Relaxed structures: F-43m BAs(110) on P3121 BiPO4(10-10)

6 cells of BAs(110) on 2 of BiPO4(10-10), with [1-10] along [0001]; the film is strained by −3.0% and −4.7% in the plane and +1.2% along its normal. The learned potential PET-MAD placed the film on the substrate, for up to three pairs of terminations. DFT then relaxed up to 6 Å on each side of the interface, with the rest of the substrate held and the rest of the film rigid, and the same atoms of each slab alone.

The interface (84 As, 84 B, 18 Bi, 72 O and 18 P atoms), relaxed in r2SCAN+rVV10:
276
Lattice="6.4439 0 0 0 13.9054 0 0 0 56" pbc="T T F"
O 3.152 1.687 7.263
O 3.152 8.64 7.263
O 5.154 0.032 7.551
O 5.154 6.985 7.551
P 4.286 1.02 8.244
P 4.286 7.973 8.244
Bi 1.47 1.081 8.437
Bi 1.47 8.034 8.437
O 5.226 2.151 8.803
O 5.226 9.103 8.803
O 3.207 4.658 9.301
O 3.207 11.61 9.301
O 3.346 0.531 9.425
O 3.346 7.484 9.425
O 1.252 2.928 9.53
O 1.252 9.881 9.53
Bi 5.245 3.725 10.27
P 2.279 3.914 10.272
Bi 5.245 10.678 10.27
P 2.279 10.866 10.272
O 3.274 3.066 11.147
O 1.354 4.788 11.139
O 3.274 10.019 11.147
O 1.354 11.74 11.139
O 5.623 1.937 11.633
O 5.623 8.889 11.633
O 5.333 4.829 12.488
O 5.333 11.781 12.488
O 0.816 0.257 12.568
O 0.816 7.21 12.568
P 0 1.528 12.876
P 0 8.48 12.876
Bi 3.222 1.666 13.116
Bi 3.222 8.619 13.116
O 3.268 6.088 13.231
O 3.268 13.04 13.231
O 1.028 2.611 13.25
O 1.028 9.564 13.25
Bi 1.074 5.143 13.366
Bi 1.074 12.095 13.366
P 4.296 5.004 13.606
P 4.296 11.957 13.606
O 3.454 3.75 13.883
O 3.454 10.703 13.883
O 5.416 1.31 14.002
O 5.416 8.263 14.002
O 5.138 5.39 14.83
O 5.138 12.343 14.83
O 2.99 1.289 15.304
O 2.99 8.242 15.304
O 1.12 6.508 15.5
O 1.12 13.46 15.5
Bi 5.37 0.144 16.251
P 2.148 0.421 16.251
Bi 5.37 7.097 16.251
P 2.148 7.374 16.251
O 3.176 6.508 17.003
O 3.176 13.46 17.003
O 1.306 1.289 17.198
O 1.306 8.242 17.198
O 5.602 5.39 17.672
O 5.602 12.343 17.672
O 5.323 1.31 18.501
O 5.323 8.263 18.501
O 0.842 3.75 18.619
O 0.842 10.703 18.619
P 0 5.004 18.897
P 0 11.957 18.897
Bi 3.222 5.143 19.137
Bi 3.222 12.095 19.137
O 3.268 2.611 19.252
O 1.028 6.088 19.272
O 3.268 9.564 19.252
O 1.028 13.04 19.272
Bi 1.074 1.666 19.387
Bi 1.074 8.619 19.387
P 4.316 1.548 19.646
P 4.317 8.495 19.655
O 3.486 0.278 19.941
O 3.484 7.218 19.918
O 5.419 4.795 20.05
O 5.427 11.758 20.06
O 5.163 1.997 20.832
O 5.162 8.956 20.841
O 1.057 3.181 21.291
O 3.052 11.85 21.312
O 3.071 4.703 21.446
O 1.209 10.06 21.371
Bi 5.529 3.898 22.201
Bi 5.466 10.937 22.189
P 2.092 11.024 22.193
P 2.084 3.837 22.261
O 5.591 6.269 22.744
O 0.924 0.576 22.848
O 5.132 13.14 22.751
O 3.021 2.76 22.903
O 1.068 11.833 22.977
O 3.088 10.316 23.143
O 3.508 7.621 23.17
O 1.205 4.508 23.286
P 6.036 0.239 23.488
O 5.238 1.55 23.593
Bi 2.991 0.812 23.775
P 4.73 6.955 23.755
Bi 1.895 8.752 24.263
O 5.516 8.078 24.641
O 4.295 5.87 24.861
O 6.209 13.613 24.972
As 4.381 11.355 25.867
As 1.079 2.131 26.004
B 6.005 12.635 26.027
As 0.994 6.494 26.145
B 5.817 7.767 26.081
As 1.12 11.237 26.069
As 4.172 2.105 26.185
B 2.525 7.866 26.334
B 5.863 3.059 26.542
As 4.156 6.772 26.472
B 2.76 12.259 26.494
B 2.596 3.156 26.673
As 5.838 9.098 27.785
B 4.231 10.333 27.826
B 1.057 1.003 27.9
As 2.619 9.109 27.926
B 1.003 10.286 27.911
As 2.664 13.689 27.919
As 5.913 13.68 27.856
B 4.286 0.954 27.965
As 5.854 4.424 28.004
B 4.22 5.566 28.038
B 0.98 5.655 28.001
As 2.576 4.478 28.09
As 1.029 2.103 29.643
B 2.629 7.985 29.649
B 5.838 8.003 29.599
As 1.016 11.392 29.635
As 4.258 11.4 29.606
B 5.868 12.604 29.628
As 4.253 2.104 29.659
B 2.635 3.28 29.719
B 5.858 3.283 29.694
As 0.999 6.807 29.661
As 4.244 6.796 29.676
B 2.635 12.579 29.667
B 1.021 1.009 31.363
B 4.243 1.009 31.363
As 2.632 4.452 31.363
As 5.854 4.452 31.363
B 1.021 5.644 31.363
B 4.243 5.644 31.363
As 2.632 9.087 31.363
As 5.854 9.087 31.363
B 1.021 10.279 31.363
B 4.243 10.279 31.363
As 2.632 13.722 31.363
As 5.854 13.722 31.363
As 1.021 2.134 33.074
As 4.243 2.134 33.074
B 2.632 3.327 33.075
B 5.854 3.327 33.075
As 1.021 6.769 33.074
As 4.243 6.769 33.074
B 2.632 7.962 33.075
B 5.854 7.962 33.075
As 1.021 11.405 33.074
As 4.243 11.405 33.074
B 2.632 12.597 33.075
B 5.854 12.597 33.075
B 1.021 1.009 34.786
B 4.243 1.009 34.786
As 2.632 4.452 34.785
As 5.854 4.452 34.785
B 1.021 5.644 34.786
B 4.243 5.644 34.786
As 2.632 9.087 34.785
As 5.854 9.087 34.785
B 1.021 10.279 34.786
B 4.243 10.279 34.786
As 2.632 13.722 34.785
As 5.854 13.722 34.785
As 1.021 2.134 36.497
As 4.243 2.134 36.497
B 2.632 3.327 36.497
B 5.854 3.327 36.497
As 1.021 6.769 36.497
As 4.243 6.769 36.497
B 2.632 7.962 36.497
B 5.854 7.962 36.497
As 1.021 11.405 36.497
As 4.243 11.405 36.497
B 2.632 12.597 36.497
B 5.854 12.597 36.497
B 1.021 1.009 38.209
B 4.243 1.009 38.209
As 2.632 4.452 38.208
As 5.854 4.452 38.208
B 1.021 5.644 38.209
B 4.243 5.644 38.209
As 2.632 9.087 38.208
As 5.854 9.087 38.208
B 1.021 10.279 38.209
B 4.243 10.279 38.209
As 2.632 13.722 38.208
As 5.854 13.722 38.208
As 1.021 2.134 39.919
As 4.243 2.134 39.919
B 2.632 3.327 39.92
B 5.854 3.327 39.92
As 1.021 6.769 39.919
As 4.243 6.769 39.919
B 2.632 7.962 39.92
B 5.854 7.962 39.92
As 1.021 11.405 39.919
As 4.243 11.405 39.919
B 2.632 12.597 39.92
B 5.854 12.597 39.92
B 1.021 1.009 41.631
B 4.243 1.009 41.631
As 2.632 4.452 41.631
As 5.854 4.452 41.631
B 1.021 5.644 41.631
B 4.243 5.644 41.631
As 2.632 9.087 41.631
As 5.854 9.087 41.631
B 1.021 10.279 41.631
B 4.243 10.279 41.631
As 2.632 13.722 41.631
As 5.854 13.722 41.631
As 1.021 2.134 43.342
As 4.243 2.134 43.342
B 2.632 3.327 43.343
B 5.854 3.327 43.343
As 1.021 6.769 43.342
As 4.243 6.769 43.342
B 2.632 7.962 43.343
B 5.854 7.962 43.343
As 1.021 11.405 43.342
As 4.243 11.405 43.342
B 2.632 12.597 43.343
B 5.854 12.597 43.343
B 1.025 1.007 45.033
B 4.247 1.007 45.033
B 1.025 5.643 45.033
B 4.247 5.643 45.033
B 1.025 10.278 45.033
B 4.247 10.278 45.033
As 2.636 4.445 45.06
As 5.858 4.445 45.06
As 2.636 9.08 45.06
As 5.858 9.08 45.06
As 2.636 13.715 45.06
As 5.858 13.715 45.06
As 1.024 2.129 46.759
As 4.246 2.129 46.759
B 2.635 3.318 46.794
B 5.857 3.318 46.794
As 1.024 6.764 46.759
As 4.246 6.764 46.759
B 2.635 7.954 46.794
B 5.857 7.954 46.794
As 1.024 11.4 46.759
As 4.246 11.4 46.759
B 2.635 12.589 46.794
B 5.857 12.589 46.794
B 1.023 0.696 48.124
B 4.245 0.696 48.124
B 1.023 5.331 48.124
B 4.245 5.331 48.124
B 1.023 9.966 48.124
B 4.245 9.966 48.124
As 2.634 4.32 48.699
As 5.856 4.32 48.699
As 2.634 8.955 48.699
As 5.856 8.955 48.699
As 2.634 13.59 48.699
As 5.856 13.59 48.699

The strained slab of F-43m BAs(110) alone (84 As and 84 B atoms), relaxed in r2SCAN+rVV10:
168
Lattice="6.4439 0 0 0 13.9054 0 0 0 35.84" pbc="T T F"
As 1.067 2.056 6.56
As 4.289 2.056 6.56
As 1.067 6.691 6.56
As 4.289 6.691 6.56
As 1.067 11.327 6.56
As 4.289 11.327 6.56
B 2.678 3.068 7.141
B 5.9 3.068 7.141
B 2.678 7.703 7.141
B 5.9 7.704 7.141
B 2.678 12.339 7.141
B 5.9 12.339 7.141
B 1.067 1.068 8.483
B 4.289 1.068 8.483
As 2.678 4.516 8.51
As 5.9 4.516 8.51
B 1.067 5.703 8.483
B 4.289 5.703 8.483
As 2.678 9.151 8.51
As 5.9 9.151 8.51
B 1.067 10.338 8.483
B 4.289 10.338 8.483
As 2.678 13.786 8.51
As 5.9 13.786 8.51
As 1.065 2.195 10.204
As 4.287 2.195 10.204
B 2.676 3.386 10.237
B 5.898 3.386 10.237
As 1.065 6.83 10.204
As 4.287 6.83 10.204
B 2.676 8.021 10.237
B 5.898 8.021 10.237
As 1.065 11.465 10.204
As 4.287 11.465 10.204
B 2.676 12.656 10.237
B 5.898 12.656 10.237
B 1.065 1.076 11.93
B 4.287 1.076 11.93
As 2.676 4.519 11.929
As 5.898 4.519 11.929
B 1.065 5.711 11.93
B 4.287 5.711 11.93
As 2.676 9.154 11.929
As 5.898 9.154 11.929
B 1.065 10.346 11.93
B 4.287 10.346 11.93
As 2.676 13.789 11.929
As 5.898 13.789 11.929
As 1.065 2.201 13.641
As 4.287 2.201 13.641
B 2.676 3.394 13.641
B 5.897 3.394 13.641
As 1.065 6.837 13.641
As 4.287 6.837 13.641
B 2.676 8.029 13.641
B 5.897 8.029 13.641
As 1.065 11.472 13.641
As 4.287 11.472 13.641
B 2.676 12.664 13.641
B 5.897 12.664 13.641
B 1.065 1.076 15.353
B 4.287 1.076 15.353
As 2.676 4.519 15.352
As 5.898 4.519 15.352
B 1.065 5.711 15.353
B 4.287 5.711 15.353
As 2.676 9.154 15.352
As 5.898 9.154 15.352
B 1.065 10.346 15.353
B 4.287 10.346 15.353
As 2.676 13.789 15.352
As 5.898 13.789 15.352
As 1.065 2.201 17.063
As 4.287 2.201 17.063
B 2.676 3.394 17.064
B 5.897 3.394 17.064
As 1.065 6.837 17.063
As 4.287 6.837 17.063
B 2.676 8.029 17.064
B 5.897 8.029 17.064
As 1.065 11.472 17.063
As 4.287 11.472 17.063
B 2.676 12.664 17.064
B 5.897 12.664 17.064
B 1.065 1.076 18.775
B 4.287 1.076 18.775
As 2.676 4.519 18.775
As 5.898 4.519 18.775
B 1.065 5.711 18.775
B 4.287 5.711 18.775
As 2.676 9.154 18.775
As 5.898 9.154 18.775
B 1.065 10.346 18.775
B 4.287 10.346 18.775
As 2.676 13.789 18.775
As 5.898 13.789 18.775
As 1.065 2.201 20.486
As 4.287 2.201 20.486
B 2.676 3.394 20.487
B 5.897 3.394 20.487
As 1.065 6.837 20.486
As 4.287 6.837 20.486
B 2.676 8.029 20.487
B 5.897 8.029 20.487
As 1.065 11.472 20.486
As 4.287 11.472 20.486
B 2.676 12.664 20.487
B 5.897 12.664 20.487
B 1.065 1.076 22.198
B 4.287 1.076 22.198
As 2.676 4.519 22.198
As 5.898 4.519 22.198
B 1.065 5.711 22.198
B 4.287 5.711 22.198
As 2.676 9.154 22.198
As 5.898 9.154 22.198
B 1.065 10.346 22.198
B 4.287 10.346 22.198
As 2.676 13.789 22.198
As 5.898 13.789 22.198
As 1.065 2.201 23.909
As 4.287 2.201 23.909
B 2.676 3.394 23.909
B 5.897 3.394 23.909
As 1.065 6.837 23.909
As 4.287 6.837 23.909
B 2.676 8.029 23.909
B 5.897 8.029 23.909
As 1.065 11.472 23.909
As 4.287 11.472 23.909
B 2.676 12.664 23.909
B 5.897 12.664 23.909
B 1.068 1.074 25.6
B 4.29 1.074 25.6
As 2.679 4.512 25.627
As 5.901 4.512 25.627
B 1.068 5.71 25.6
B 4.29 5.71 25.6
As 2.679 9.147 25.627
As 5.901 9.147 25.627
B 1.068 10.345 25.6
B 4.29 10.345 25.6
As 2.679 13.782 25.627
As 5.901 13.782 25.627
As 1.067 2.196 27.326
As 4.289 2.196 27.326
As 1.067 6.832 27.326
As 4.289 6.832 27.326
As 1.067 11.467 27.326
As 4.289 11.467 27.326
B 2.678 3.385 27.361
B 5.9 3.385 27.361
B 2.678 8.021 27.361
B 5.9 8.021 27.361
B 2.678 12.656 27.361
B 5.9 12.656 27.361
B 1.066 0.763 28.691
B 4.288 0.763 28.691
B 1.066 5.398 28.691
B 4.288 5.398 28.691
B 1.066 10.033 28.691
B 4.288 10.033 28.691
As 2.677 4.387 29.266
As 5.899 4.387 29.266
As 2.677 9.022 29.266
As 5.899 9.022 29.266
As 2.677 13.657 29.266
As 5.899 13.657 29.266
